Relaxed structures from a DFT study of the etch step (*O)Si(CH3)3 + FNO(g) → (*O)SiF(CH3)2 + CH3(NO)(g) (FNO replacing CH3) on α-cristobalite SiO2(101) with 2.4 OSiMe3 and 2.4 OH per nm²

They can include metastable forms and reference structures, such as a clean host or a free molecule. Learned potentials proposed many of the starting structures, and made any amorphous part.

A slab (11 C, 1 F, 45 H, 64 O and 36 Si atoms), relaxed in r2SCAN+rVV10 with the first 40 atoms held:
157
Lattice="12.8567 0 0 -2.0524 12.6918 0 0 0 27.5" pbc="T T F"
H 7.08 2.814 6
H 3.353 5.987 6
H -0.375 9.16 6
H 8.755 12.333 6
H 1.73 0.184 6.474
H 10.859 3.357 6.474
H 7.132 6.53 6.474
H 3.405 9.703 6.474
O 5.86 1.102 7.332
O 2.133 4.275 7.332
O 11.262 7.448 7.332
O 7.535 10.621 7.332
Si 6.589 2.542 7.355
Si 2.862 5.715 7.355
Si -0.866 8.888 7.355
Si 8.264 12.061 7.355
Si 2.254 0.295 7.843
O 9.267 0.518 7.773
Si 11.383 3.467 7.843
O 5.539 3.691 7.773
Si 7.656 6.64 7.843
O 1.812 6.864 7.773
Si 3.929 9.813 7.843
O 10.941 10.037 7.773
O 0 2.816 7.898
O 9.129 5.989 7.898
O 5.402 9.162 7.898
O 1.675 12.335 7.898
Si 5.232 0.017 8.345
O 2.383 1.84 8.29
Si 1.505 3.19 8.345
O 11.512 5.013 8.29
Si 10.634 6.363 8.345
O 7.785 8.186 8.29
Si 6.907 9.536 8.345
O 4.058 11.358 8.29
O 7.806 2.577 8.414
O 4.078 5.75 8.414
O 0.351 8.923 8.414
O 9.481 12.096 8.414
Si 9.102 1.72 8.836
Si 1.647 8.069 8.838
O 10.408 2.672 8.867
Si 5.379 4.891 8.851
O 6.681 5.847 8.864
O 2.957 9.014 8.866
Si 10.779 11.237 8.851
O -0.773 12.191 8.865
O 5.295 0.631 9.837
O 1.533 3.81 9.845
O 10.638 6.971 9.846
O 6.951 10.173 9.83
O 8.871 1.104 10.304
O 5.207 4.299 10.344
O 1.403 7.496 10.323
O 10.593 10.646 10.343
O 5.888 8.24 11.221
O 2.086 11.43 11.229
Si 4.82 0.203 11.317
O 0.397 1.939 11.261
Si 1.085 3.397 11.344
Si 6.493 9.736 11.311
O 9.565 5.123 11.372
Si 10.233 6.592 11.364
O 3.624 6.962 11.616
O 11.062 0.537 11.68
Si 9.571 1.149 11.753
O 3.72 1.258 11.84
O 7.355 3.787 11.843
Si 5.846 4.351 11.831
Si 2.129 7.545 11.761
O -0.12 10.106 11.813
Si -1.611 10.721 11.823
O 0.001 4.441 11.935
O 9.158 7.653 11.941
O 5.358 10.745 11.863
Si 5.085 7.263 12.235
O 6.063 0.228 12.347
Si 12.521 0.91 12.274
O 9.686 2.664 12.3
O 2.35 3.418 12.347
O 11.543 6.664 12.304
O 7.74 9.821 12.328
Si 1.384 10.441 12.306
Si 8.863 4.056 12.371
O 5.881 5.871 12.395
O 2.21 9.05 12.36
O -1.514 12.246 12.357
O 8.675 0.251 12.743
Si 3.604 2.522 12.839
O 4.941 3.43 12.796
O 1.29 6.617 12.769
O 10.324 9.863 12.83
Si 5.282 12.044 12.83
Si -0.084 5.77 12.855
Si 8.989 8.962 12.876
O 4.989 7.927 13.711
O 12.438 1.511 13.778
H 4.564 8.786 13.795
O 1.444 11.075 13.799
H 12.008 2.362 13.907
O 8.959 4.493 13.918
H 1.119 11.972 13.931
O 3.379 1.956 14.328
H 8.53 5.257 14.316
O -0.301 5.391 14.402
O 8.706 8.547 14.401
O 5.129 11.568 14.359
H 0.105 8.447 14.484
H 7.834 1.983 14.83
H 11.243 8.236 14.8
H 6.119 1.624 15.041
C -0.621 8.117 15.233
H 3.851 4.885 15.254
H 7.896 12.65 15.306
H 0.93 3.548 15.439
C 7.107 1.507 15.494
H 5.238 3.914 15.741
H 2.214 6.781 15.707
H 6.138 9.406 15.692
Si -0.222 6.372 15.752
F 8.218 6.43 15.751
Si 5.478 12.403 15.764
Si 3.176 2.573 15.863
Si 8.183 8.044 15.852
H 0.829 1.892 16.03
C 4.192 4.132 15.969
H 5.755 7.721 15.995
C 1.361 2.838 16.147
H -0.533 8.809 16.074
C 7.299 12.242 16.125
C 6.448 8.522 16.249
H 7.594 11.2 16.268
H 7.117 2.065 16.434
C 1.502 6.411 16.448
H 10.434 5.58 16.581
H 1.846 5.439 16.794
H 3.407 11.529 16.785
H 3.289 0.33 16.891
H 9.616 0.097 17.034
H 4.849 1.146 17.027
H 4.15 4.582 16.964
C 11.452 5.62 16.973
H 10.356 8.187 17.03
C 3.771 1.294 17.072
C 4.451 11.608 17.095
H 1.175 3.208 17.159
H 11.763 4.594 17.186
C 9.347 8.559 17.186
H 9.395 9.65 17.242
H 1.528 7.098 17.299
H 6.359 8.736 17.316
H 4.809 10.6 17.309
H 11.436 6.165 17.92
H 4.485 12.179 18.025
H 3.518 1.598 18.091
H 8.988 8.192 18.15

A slab (11 C, 1 F, 45 H, 64 O and 36 Si atoms), relaxed in r2SCAN+rVV10 with the first 40 atoms held:
157
Lattice="12.8567 0 0 -2.0524 12.6918 0 0 0 27.5" pbc="T T F"
H 7.08 2.814 6
H 3.353 5.987 6
H -0.375 9.16 6
H 8.755 12.333 6
H 1.73 0.184 6.474
H 10.859 3.357 6.474
H 7.132 6.53 6.474
H 3.405 9.703 6.474
O 5.86 1.102 7.332
O 2.133 4.275 7.332
O 11.262 7.448 7.332
O 7.535 10.621 7.332
Si 6.589 2.542 7.355
Si 2.862 5.715 7.355
Si -0.866 8.888 7.355
Si 8.264 12.061 7.355
Si 2.254 0.295 7.843
O 9.267 0.518 7.773
Si 11.383 3.467 7.843
O 5.539 3.691 7.773
Si 7.656 6.64 7.843
O 1.812 6.864 7.773
Si 3.929 9.813 7.843
O 10.941 10.037 7.773
O 0 2.816 7.898
O 9.129 5.989 7.898
O 5.402 9.162 7.898
O 1.675 12.335 7.898
Si 5.232 0.017 8.345
O 2.383 1.84 8.29
Si 1.505 3.19 8.345
O 11.512 5.013 8.29
Si 10.634 6.363 8.345
O 7.785 8.186 8.29
Si 6.907 9.536 8.345
O 4.058 11.358 8.29
O 7.806 2.577 8.414
O 4.078 5.75 8.414
O 0.351 8.923 8.414
O 9.481 12.096 8.414
Si 9.103 1.724 8.832
Si 5.377 4.892 8.849
Si 1.649 8.068 8.843
O 10.411 2.67 8.866
O 6.682 5.844 8.865
O 2.957 9.017 8.865
Si 10.778 11.235 8.854
O -0.774 12.19 8.866
O 5.279 0.63 9.838
O 1.519 3.801 9.848
O 10.697 6.998 9.825
O 6.925 10.153 9.847
O 8.867 1.126 10.304
O 5.178 4.307 10.342
O 1.44 7.488 10.332
O 10.578 10.641 10.344
O 9.558 5.081 11.184
O 5.805 8.253 11.246
Si 4.808 0.213 11.324
O 0.454 1.911 11.309
Si 10.217 6.556 11.298
Si 6.463 9.727 11.335
O 2.06 11.446 11.252
Si 1.093 3.395 11.355
O 11.07 0.577 11.651
Si 9.579 1.176 11.746
O 7.345 3.77 11.775
Si 5.84 4.35 11.817
O 3.593 6.937 11.767
Si 2.101 7.549 11.802
O 9.097 7.596 11.815
O -0.145 10.097 11.822
Si -1.651 10.676 11.837
O 3.72 1.278 11.854
O -0.006 4.425 11.945
O 5.368 10.757 11.93
O 6.067 0.247 12.333
Si 12.521 0.895 12.294
O 9.677 2.69 12.313
O 2.371 3.462 12.339
Si 8.859 4.08 12.251
O 11.459 6.598 12.322
Si 5.083 7.254 12.298
Si 1.356 10.447 12.32
O 5.909 5.868 12.388
O 2.192 9.063 12.373
O 7.714 9.754 12.354
O -1.582 12.192 12.405
O 8.691 0.275 12.732
O 4.952 3.44 12.807
O 1.202 6.652 12.785
Si 8.96 8.847 12.832
O 10.293 9.758 12.806
Si 3.603 2.547 12.85
Si -0.135 5.749 12.873
Si 5.288 12.088 12.852
O 8.942 4.708 13.744
O 12.408 1.49 13.797
O 5.105 7.884 13.799
O 1.401 11.078 13.814
H 12.058 2.377 13.919
H 8.504 5.552 13.896
H 4.675 8.734 13.936
H 1.025 11.953 13.955
O 3.344 1.996 14.336
O 8.694 8.244 14.299
O -0.345 5.351 14.413
O 5.146 11.719 14.411
H 7.507 2.191 14.55
H -0.041 8.482 14.717
H 11.089 8.112 14.777
H 5.864 1.712 14.975
H 6.574 6.075 15.122
H 9.85 0.673 15.181
C 6.896 1.724 15.328
H 3.664 4.933 15.288
C -0.833 8.04 15.328
H 6.573 9.961 15.341
H 0.815 3.501 15.463
Si 7.53 0.016 15.724
H 5.089 4.021 15.789
Si -0.404 6.295 15.799
Si 7.998 7.987 15.758
Si 3.089 2.589 15.875
H 8.045 5.49 15.937
C 7.299 6.284 15.912
H 2.025 6.728 15.907
C 9.366 0.156 16.012
H 0.763 1.822 16.005
C 4.032 4.192 16.003
C 1.264 2.781 16.148
H 7.816 11.889 16.144
H 6.95 2.372 16.208
H -0.938 8.654 16.226
C 6.754 9.282 16.173
H 10.26 5.338 16.344
H 5.8 8.82 16.434
C 1.274 6.348 16.604
H 3.347 0.33 16.841
F 9.197 8.101 16.814
H 9.545 0.749 16.914
C 11.195 5.475 16.889
H 6.751 6.238 16.858
H 3.566 11.713 16.929
H 3.954 4.632 17
H 1.61 5.379 16.971
H 7.091 9.869 17.029
C 3.725 1.327 17.082
H 4.812 1.279 17.104
H 1.066 3.115 17.17
H 11.544 4.487 17.201
C 4.605 11.939 17.175
H 1.24 7.035 17.454
H 5.087 11.009 17.475
H 10.982 6.067 17.781
H 4.607 12.609 18.039
H 3.38 1.569 18.091

A molecule (1 C, 3 H, 1 N and 1 O atoms), relaxed in r2SCAN+rVV10:
6
pbc="F F F"
C -0.4 0.017 -0.163
H -0.706 0.939 -0.663
H -0.818 -0.068 0.84
H -0.707 -0.809 -0.81
N 1.078 0.013 -0.151
O 1.553 -0.091 0.948
